Relaxed structures from a DFT study of Ta(NMe2)5 adsorbed on Si(100)-(2×1), with one H on each dimer atom

They can include metastable forms and reference structures, such as a clean host or a free molecule. Learned potentials proposed many of the starting structures, and made any amorphous part.

A slab (C10H54N5Si56Ta), relaxed in r2SCAN+rVV10 with the first 32 atoms held:
126
Lattice="10.8715 0 0 0 10.8715 0 0 0 34" pbc="T T F"
H 0.806 0.806 5.006
H 6.239 0.804 5
H 1.912 1.912 5.006
H 7.35 1.914 5
H 3.524 3.524 5.006
H 8.957 3.522 5
H 4.63 4.63 5.006
H 10.068 4.632 5
H 0.804 6.239 5
H 6.242 6.242 5.006
H 7.348 7.348 5.006
H 1.914 7.35 5
H 3.522 8.957 5
H 8.959 8.959 5.006
H 4.632 10.068 5
H 10.066 10.066 5.006
Si 0 0 5.928
Si 5.436 0 5.928
Si 2.718 2.718 5.928
Si 8.154 2.718 5.928
Si 0 5.436 5.928
Si 5.436 5.436 5.928
Si 2.718 8.154 5.928
Si 8.154 8.154 5.928
Si 4.077 1.359 7.287
Si 9.513 1.359 7.287
Si 1.359 4.077 7.287
Si 6.795 4.077 7.287
Si 4.077 6.795 7.287
Si 9.513 6.795 7.287
Si 1.359 9.513 7.287
Si 6.795 9.513 7.287
Si 8.131 0.023 8.642
Si 5.456 2.698 8.644
Si 10.848 2.743 8.643
Si 8.177 5.414 8.645
Si 2.695 5.459 8.645
Si 0.028 8.127 8.643
Si 5.412 8.176 8.643
Si 2.74 10.848 8.645
Si 1.36 1.363 9.916
Si 4.074 4.079 9.924
Si 6.792 6.794 9.919
Si 9.516 9.509 9.91
Si 6.793 1.362 10.078
Si 9.519 4.083 10.084
Si 1.362 6.792 10.09
Si 4.072 9.506 10.084
Si 2.711 2.723 11.24
Si 5.43 5.441 11.242
Si 8.159 8.151 11.226
Si 0.003 10.868 11.223
Si 5.431 -0.001 11.471
Si 8.154 2.724 11.472
Si 0.007 5.436 11.497
Si 2.719 8.146 11.497
Si 9.586 1.285 12.7
Si 3.998 1.429 12.715
Si 6.723 4.155 12.719
Si 9.437 6.872 12.729
Si 6.87 9.44 12.701
Si 1.281 9.59 12.725
Si 1.441 4.003 12.752
Si 4.152 6.713 12.754
Si 2.212 0.505 13.943
Si 0.499 2.194 13.931
Si 4.947 3.203 13.933
Si 7.648 5.943 13.945
Si 5.958 7.658 13.935
Si 10.342 8.686 13.928
Si 8.644 10.383 13.922
Si 3.243 4.91 13.981
H 2.587 0.136 15.339
H 0.083 2.535 15.322
H 5.363 2.776 15.3
H 8.022 5.561 15.339
H 5.616 8.075 15.327
H 10.692 8.351 15.335
H 8.268 10.761 15.318
H 2.884 5.27 15.391
H 10.868 4.906 15.678
H 2.147 8.435 16.026
H 0.802 6.438 16.055
H 5.548 5.753 16.291
C 0.161 5.66 16.467
H 3.707 7.743 16.505
H 1.861 2.997 16.736
H 10.047 6.103 16.683
H 3.471 2.259 16.848
H 4.854 4.256 16.928
C 2.824 8.259 16.879
C 5.327 5.192 17.216
H 3.126 9.253 17.245
C 2.596 2.592 17.43
H 10.537 3.261 17.44
H 0.273 8.323 17.503
N 0.75 5.078 17.648
H 6.3 4.966 17.68
H 5.563 7.744 17.79
H 2.172 1.689 17.898
N 2.181 7.481 17.911
N 4.476 5.942 18.106
C 10.753 4.046 18.181
C 0.958 8.139 18.342
N 2.964 3.585 18.412
H 9.786 4.475 18.484
Ta 2.518 5.571 18.53
C 5.18 7.108 18.604
H 4.902 2.758 18.691
H 1.184 9.116 18.793
H 0.33 3.566 19.051
H 0.429 7.535 19.082
H 6.049 6.803 19.206
H 4.532 7.723 19.227
C 4.019 3.068 19.269
H 3.669 2.184 19.822
H 4.339 3.819 19.992
N 2.236 5.769 20.485
H 2.658 7.827 20.547
H 1.763 3.749 20.831
C 2.404 7.01 21.22
C 1.838 4.691 21.373
H 0.866 4.902 21.838
H 1.48 7.278 21.751
H 3.201 6.918 21.971
H 2.57 4.561 22.183

A slab (C10H54N5Si56Ta), relaxed in r2SCAN+rVV10 with the first 32 atoms held:
126
Lattice="10.8715 0 0 0 10.8715 0 0 0 34" pbc="T T F"
H 0.806 0.806 5.006
H 6.239 0.804 5
H 1.912 1.912 5.006
H 7.35 1.914 5
H 3.524 3.524 5.006
H 8.957 3.522 5
H 4.63 4.63 5.006
H 10.068 4.632 5
H 0.804 6.239 5
H 6.242 6.242 5.006
H 7.348 7.348 5.006
H 1.914 7.35 5
H 3.522 8.957 5
H 8.959 8.959 5.006
H 4.632 10.068 5
H 10.066 10.066 5.006
Si 0 0 5.928
Si 5.436 0 5.928
Si 2.718 2.718 5.928
Si 8.154 2.718 5.928
Si 0 5.436 5.928
Si 5.436 5.436 5.928
Si 2.718 8.154 5.928
Si 8.154 8.154 5.928
Si 4.077 1.359 7.287
Si 9.513 1.359 7.287
Si 1.359 4.077 7.287
Si 6.795 4.077 7.287
Si 4.077 6.795 7.287
Si 9.513 6.795 7.287
Si 1.359 9.513 7.287
Si 6.795 9.513 7.287
Si 8.135 0.019 8.645
Si 5.46 2.695 8.642
Si 10.849 2.741 8.645
Si 8.179 5.412 8.643
Si 2.69 5.464 8.642
Si 0.023 8.131 8.645
Si 5.413 8.176 8.645
Si 2.74 10.848 8.643
Si 1.358 1.355 9.918
Si 4.073 4.08 9.907
Si 6.8 6.795 9.918
Si 9.516 9.51 9.926
Si 6.799 1.358 10.078
Si 9.518 4.083 10.086
Si 1.355 6.796 10.09
Si 4.071 9.508 10.083
Si 2.716 2.723 11.222
Si 5.43 5.438 11.221
Si 8.161 8.146 11.243
Si 0.005 10.868 11.244
Si 8.161 2.718 11.475
Si 10.87 5.442 11.5
Si 2.709 8.154 11.495
Si 5.437 10.866 11.47
Si 9.592 1.288 12.726
Si 4.005 1.434 12.698
Si 1.438 3.998 12.726
Si 6.718 4.151 12.699
Si 4.151 6.716 12.722
Si 6.866 9.434 12.715
Si 9.438 6.875 12.759
Si 1.279 9.587 12.753
Si 2.228 0.52 13.934
Si 4.945 3.208 13.921
Si 3.248 4.906 13.927
Si 7.622 5.935 13.935
Si 5.934 7.65 13.938
Si 8.64 10.381 13.936
Si 0.513 2.212 13.95
Si 10.349 8.679 13.983
H 2.659 0.174 15.32
H 0.147 2.591 15.346
H 5.323 2.83 15.316
H 2.9 5.249 15.333
H 7.943 5.518 15.33
H 5.556 8.031 15.331
H 8.214 10.794 15.305
H 10.717 8.325 15.391
H 0.487 5.47 15.753
H 2.908 8.687 15.96
H 9.835 6.204 16.278
H 2.147 7.114 16.265
H 7.866 7.904 16.493
H 10.151 0.336 16.619
C 10.668 5.586 16.608
H 0.845 10.377 16.56
C 2.724 7.913 16.725
H 10.284 4.578 16.835
H 3.711 7.514 17.007
H 8.553 9.411 17.122
C 0.142 0.008 17.223
C 8.119 8.458 17.414
H 2.279 5.144 17.468
H 0.622 0.925 17.602
H 2.955 10.355 17.648
H 8.071 5.872 17.778
N 0.44 6.177 17.752
N 2.023 8.456 17.866
H 7.166 8.646 17.932
C 1.513 5.332 18.236
N 9.038 7.71 18.239
N 10.615 10.003 18.295
C 2.766 9.582 18.407
H 1.121 4.351 18.546
C 8.421 6.456 18.642
Ta 0.155 8.026 18.557
H 8.787 0.16 18.652
H 3.748 9.248 18.775
H 2.012 5.783 19.095
H 9.121 5.838 19.205
H 2.228 10.045 19.235
C 9.685 10.675 19.181
H 7.542 6.65 19.274
H 10.157 0.683 19.642
H 9.354 10.011 19.981
N 0.386 7.787 20.51
H 2.488 7.764 20.463
H 9.202 7.757 20.95
C 1.671 7.691 21.179
C 10.163 7.688 21.458
H 1.765 6.735 21.713
H 1.789 8.495 21.92
H 10.198 6.733 22.001
H 10.217 8.493 22.205

A slab (C10H54N5Si56Ta), relaxed in r2SCAN+rVV10 with the first 32 atoms held:
126
Lattice="10.8715 0 0 0 10.8715 0 0 0 34" pbc="T T F"
H 0.806 0.806 5.006
H 6.239 0.804 5
H 1.912 1.912 5.006
H 7.35 1.914 5
H 3.524 3.524 5.006
H 8.957 3.522 5
H 4.63 4.63 5.006
H 10.068 4.632 5
H 0.804 6.239 5
H 6.242 6.242 5.006
H 7.348 7.348 5.006
H 1.914 7.35 5
H 3.522 8.957 5
H 8.959 8.959 5.006
H 4.632 10.068 5
H 10.066 10.066 5.006
Si 0 0 5.928
Si 5.436 0 5.928
Si 2.718 2.718 5.928
Si 8.154 2.718 5.928
Si 0 5.436 5.928
Si 5.436 5.436 5.928
Si 2.718 8.154 5.928
Si 8.154 8.154 5.928
Si 4.077 1.359 7.287
Si 9.513 1.359 7.287
Si 1.359 4.077 7.287
Si 6.795 4.077 7.287
Si 4.077 6.795 7.287
Si 9.513 6.795 7.287
Si 1.359 9.513 7.287
Si 6.795 9.513 7.287
Si 8.129 0.024 8.644
Si 5.457 2.697 8.645
Si 10.849 2.743 8.643
Si 8.177 5.414 8.643
Si 2.695 5.458 8.646
Si 0.025 8.129 8.644
Si 5.412 8.177 8.643
Si 2.741 10.847 8.643
Si 1.361 1.36 9.914
Si 4.076 4.076 9.925
Si 6.794 6.795 9.917
Si 9.512 9.51 9.914
Si 6.792 1.361 10.084
Si 9.516 4.082 10.083
Si 1.358 6.793 10.088
Si 4.073 9.509 10.084
Si 10.87 0.001 11.224
Si 2.716 2.712 11.239
Si 5.435 5.441 11.237
Si 8.155 8.151 11.232
Si 5.429 -0.001 11.481
Si 8.154 2.725 11.478
Si 0 5.436 11.495
Si 2.716 8.149 11.49
Si 9.587 1.287 12.71
Si 3.998 1.429 12.733
Si 1.435 3.994 12.733
Si 6.724 4.159 12.723
Si 4.149 6.713 12.738
Si 9.434 6.875 12.736
Si 6.864 9.435 12.713
Si 1.278 9.593 12.718
Si 0.497 2.204 13.945
Si 4.943 3.217 13.938
Si 3.234 4.907 13.948
Si 5.939 7.655 13.946
Si 10.349 8.687 13.933
Si 8.645 10.379 13.927
Si 2.204 0.5 13.951
Si 7.643 5.947 13.956
H 2.571 0.095 15.341
H 0.083 2.576 15.33
H 5.335 2.849 15.331
H 8.024 5.565 15.35
H 5.562 8.066 15.331
H 10.712 8.359 15.339
H 8.271 10.758 15.323
H 2.876 5.236 15.357
H 0.669 5.943 15.745
H 2.477 7.527 15.733
H 3.044 2.479 16.334
H 4.742 5.409 16.637
C 0.626 6.03 16.843
C 2.462 7.568 16.835
H 1.618 3.289 17.006
H 10.778 6.828 17.073
H 1.839 8.429 17.116
H 0.241 5.095 17.248
H 6.042 6.493 17.166
H 3.481 7.747 17.18
C 2.511 2.72 17.269
C 5.45 5.609 17.444
N 1.938 6.332 17.387
H 6.146 4.757 17.498
H 2.179 1.76 17.697
H 5.061 2.299 17.725
N 3.362 3.472 18.16
C 4.497 2.687 18.586
N 4.761 5.834 18.703
Ta 2.796 5.293 18.854
H 4.187 1.812 19.181
H 5.172 3.286 19.199
H 6.243 7.108 19.513
H 3.346 8.153 19.501
H 0.128 2.485 19.572
N 1.172 4.323 19.62
H 9.979 4.749 19.573
C 5.728 6.159 19.728
H 1.881 2.364 19.829
H 6.511 5.387 19.794
H 0.156 6.166 19.765
C 0.031 5.119 20.043
C 0.997 2.956 20.055
N 2.773 6.414 20.539
C 3.119 7.821 20.515
H 5.248 6.237 20.701
H 2.284 8.428 20.895
H 0.818 2.904 21.14
H 10.752 5.073 21.131
H 3.995 8.048 21.142
H 2.243 4.915 21.904
C 2.55 5.962 21.892
H 1.768 6.556 22.39
H 3.458 6.056 22.508
